Relaxed structures: Pm-3m RuAl(110) on Ia-3 Y2O3(110)

6 cells of RuAl(110) on 1 of Y2O3(110), with [001] along [1-1-1]; the film is strained by +2.6% and +2.6% in the plane and −1.7% along its normal. The learned potential PET-MAD placed the film on the substrate, for up to three pairs of terminations. DFT then relaxed up to 6 Å on each side of the interface, with the rest of the substrate held and the rest of the film rigid, and the same atoms of each slab alone.

The interface (36 Al, 60 O, 36 Ru and 40 Y atoms), relaxed in r2SCAN+rVV10:
172
Lattice="9.167 0 0 -3.0557 8.6428 0 0 0 43.2" pbc="T T F"
O 5.155 0.825 6.803
O 5.423 8.007 6.816
Y 1.737 5.123 6.85
O 3.927 5.138 6.89
O -0.431 5.522 7.013
Y 4.38 2.929 7.051
O 2.05 3.072 7.136
Y -1.753 7.263 7.064
Y 7.308 1.183 7.224
O 6.492 3.27 7.199
Y 4.395 6.605 8.429
O -0.757 8.548 8.429
O 2.039 6.404 8.559
O -0.489 2.272 8.713
Y -1.496 4.283 8.679
Y 1.501 8.625 8.746
O 6.604 6.33 8.835
Y 1.686 2.013 9.032
O 6.793 0.095 9.082
O 4.019 2.173 9.075
Y -1.328 7.403 10.445
O 6.594 3.25 10.493
O 4.067 5.609 10.472
O -0.473 5.261 10.577
Y 7.82 1.367 10.656
O 2.052 3.471 10.742
Y 1.728 5.679 10.675
O 0.85 0.788 10.831
O 0.835 7.836 10.818
Y 4.398 3.394 10.896
O 3.917 8.638 12.206
Y 7.441 4.462 12.282
O -2.329 6.713 12.287
O 3.783 1.839 12.444
Y 1.528 2.161 12.525
Y 4.583 6.482 12.525
O -0.727 2.482 12.606
O 5.25 4.326 12.844
O 2.329 6.251 12.763
Y 1.726 8.502 12.768
Y 7.838 0.94 14.153
O 2.194 3.515 14.232
O -0.862 5.123 14.241
O 0.994 0.853 14.314
Y 4.385 2.96 14.396
Y -1.726 7.282 14.396
O 0.473 7.704 14.479
O 5.638 1.08 14.56
Y 1.329 5.542 14.639
O 5.117 7.377 14.551
O 5.385 4.231 15.948
O 8.173 2.119 16.029
Y 1.329 2.301 16.024
O 2.583 6.624 16.186
Y 4.583 0 16.267
O 3.529 2.018 16.349
Y -1.528 4.321 16.267
Y 4.782 6.342 16.511
O -2.061 6.524 16.505
O 0.727 4.412 16.587
Y 4.782 3.101 17.895
O 0.994 1.265 17.983
O 0.473 7.563 17.975
O 5.638 0.939 18.056
Y 7.838 1.361 18.139
Y 1.726 5.683 18.139
O 5.117 7.789 18.221
O 6.973 3.52 18.294
O 3.917 5.128 18.302
Y -1.726 7.703 18.382
Y 4.37 0.147 19.743
O 0.867 4.316 19.681
O 3.785 2.399 19.77
O 6.811 6.162 19.932
Y 1.53 2.154 20.005
Y 4.573 6.501 20.029
O 2.322 6.813 20.102
Y -1.309 4.187 20.212
O 8.44 1.915 20.282
O -0.874 8.635 20.283
O 5.294 0.819 21.662
Y 1.757 5.293 21.673
O 4.061 5.201 21.826
O 5.199 7.83 21.818
Y 4.416 2.999 21.876
O 6.623 3.405 21.949
Y -1.771 7.288 21.915
O 2.08 3.114 21.999
O -0.444 5.435 21.988
Y 7.433 1.222 22.221
O 2.301 0.081 23.145
Y 1.404 8.58 23.513
Y -1.44 4.365 23.591
O 2.061 6.453 23.578
Y 4.368 6.621 23.595
O -0.512 2.314 23.733
Y 1.727 1.998 23.834
O 6.618 6.226 23.809
O 4.09 2.155 23.887
O 6.668 0.086 24.151
Ru 4.465 2.114 25.946
Ru 8.079 2.222 25.942
Ru 1.738 6.388 25.866
Al 6.416 0.005 25.978
Ru -1.724 6.369 25.972
Al 0.252 0.051 26.315
Al 6.228 4.056 26.331
Al 0.189 4.411 26.295
Al 3.271 4.385 26.256
Al 0.078 8.427 26.297
Ru 4.862 6.393 26.369
Ru 1.765 2.213 26.488
Al 6.285 2.049 28.099
Al 0.17 6.409 28.147
Ru 1.74 8.558 28.142
Al 3.144 6.405 28.214
Ru 4.722 8.562 28.179
Al 0.06 2.074 28.317
Ru -1.358 4.249 28.265
Ru 1.698 4.233 28.279
Ru 4.742 4.222 28.298
Al 6.351 6.393 28.348
Ru -1.348 8.55 28.305
Al 3.345 2.036 28.358
Ru 1.696 2.068 30.321
Ru 4.811 2.081 30.326
Ru 7.764 2.072 30.315
Al 0.162 4.224 30.337
Al 3.221 4.232 30.35
Al 6.292 4.268 30.337
Ru -1.317 6.42 30.328
Ru 1.682 6.397 30.292
Ru 4.735 6.404 30.306
Al 3.214 8.541 30.291
Al -2.922 8.563 30.322
Al 0.229 8.575 30.308
Al 0.173 2.077 32.381
Al 3.229 2.077 32.381
Al 6.284 2.077 32.381
Ru -1.355 4.239 32.4
Ru 1.701 4.239 32.4
Ru 4.756 4.239 32.4
Al 0.173 6.399 32.381
Al 3.229 6.399 32.381
Al 6.284 6.399 32.381
Ru -1.355 8.56 32.4
Ru 1.7 8.56 32.4
Ru 4.756 8.56 32.4
Ru 1.702 2.075 34.427
Ru 4.758 2.075 34.427
Ru 7.813 2.075 34.427
Ru -1.354 6.397 34.427
Ru 1.702 6.397 34.427
Ru 4.758 6.397 34.427
Al 0.173 4.236 34.463
Al 3.229 4.236 34.463
Al 6.284 4.236 34.463
Al -2.882 8.557 34.463
Al 0.173 8.557 34.463
Al 3.229 8.557 34.463
Al 0.175 2.076 36.456
Al 3.231 2.076 36.456
Al 6.286 2.076 36.456
Ru -1.353 4.238 36.48
Ru 1.703 4.238 36.48
Ru 4.758 4.238 36.48
Al 0.175 6.398 36.456
Al 3.231 6.398 36.456
Al 6.286 6.398 36.456
Ru -1.353 8.56 36.48
Ru 1.703 8.56 36.48
Ru 4.758 8.56 36.48

The strained slab of Pm-3m RuAl(110) alone (36 Al and 36 Ru atoms), relaxed in r2SCAN+rVV10:
72
Lattice="9.167 0 0 -3.0557 8.6428 0 0 0 24" pbc="T T F"
Ru 1.655 2.096 6.834
Ru 4.71 2.096 6.835
Ru 7.766 2.096 6.835
Ru -1.402 6.417 6.835
Ru 1.655 6.417 6.834
Ru 4.711 6.417 6.835
Al 0.127 4.257 6.867
Al 3.182 4.257 6.867
Al 6.238 4.256 6.868
Al -2.929 8.579 6.867
Al 0.127 8.578 6.867
Al 3.182 8.578 6.867
Al 0.127 2.092 8.869
Al 3.182 2.092 8.87
Al 6.238 2.092 8.87
Ru -1.401 4.253 8.918
Ru 1.654 4.253 8.918
Ru 4.71 4.253 8.918
Al 0.127 6.414 8.87
Al 3.182 6.414 8.87
Al 6.238 6.414 8.87
Ru -1.401 8.574 8.918
Ru 1.654 8.575 8.918
Ru 4.71 8.574 8.918
Ru 1.654 2.095 10.946
Ru 4.71 2.095 10.946
Ru 7.766 2.095 10.946
Ru -1.401 6.416 10.946
Ru 1.654 6.416 10.946
Ru 4.71 6.416 10.946
Al 0.126 4.256 10.971
Al 3.182 4.256 10.971
Al 6.238 4.256 10.971
Al -2.93 8.577 10.971
Al 0.127 8.577 10.971
Al 3.182 8.577 10.971
Al 0.126 2.095 13.021
Al 3.182 2.095 13.021
Al 6.238 2.095 13.021
Ru -1.402 4.256 13.04
Ru 1.654 4.256 13.04
Ru 4.709 4.256 13.04
Al 0.126 6.416 13.021
Al 3.182 6.416 13.021
Al 6.238 6.416 13.021
Ru -1.402 8.578 13.04
Ru 1.654 8.578 13.04
Ru 4.709 8.578 13.04
Ru 1.655 2.093 15.067
Ru 4.711 2.093 15.067
Ru 7.766 2.093 15.067
Al 0.126 4.253 15.104
Al 3.182 4.253 15.104
Al 6.238 4.253 15.104
Ru -1.401 6.414 15.067
Ru 1.655 6.414 15.067
Ru 4.711 6.414 15.067
Al -2.929 8.574 15.104
Al 0.126 8.574 15.104
Al 3.182 8.574 15.104
Al 0.128 2.094 17.097
Al 3.184 2.094 17.097
Al 6.239 2.094 17.097
Ru -1.4 4.255 17.121
Ru 1.656 4.255 17.121
Ru 4.712 4.255 17.121
Al 0.128 6.415 17.097
Al 3.184 6.415 17.097
Al 6.24 6.415 17.097
Ru -1.4 8.577 17.121
Ru 1.656 8.577 17.121
Ru 4.712 8.577 17.121
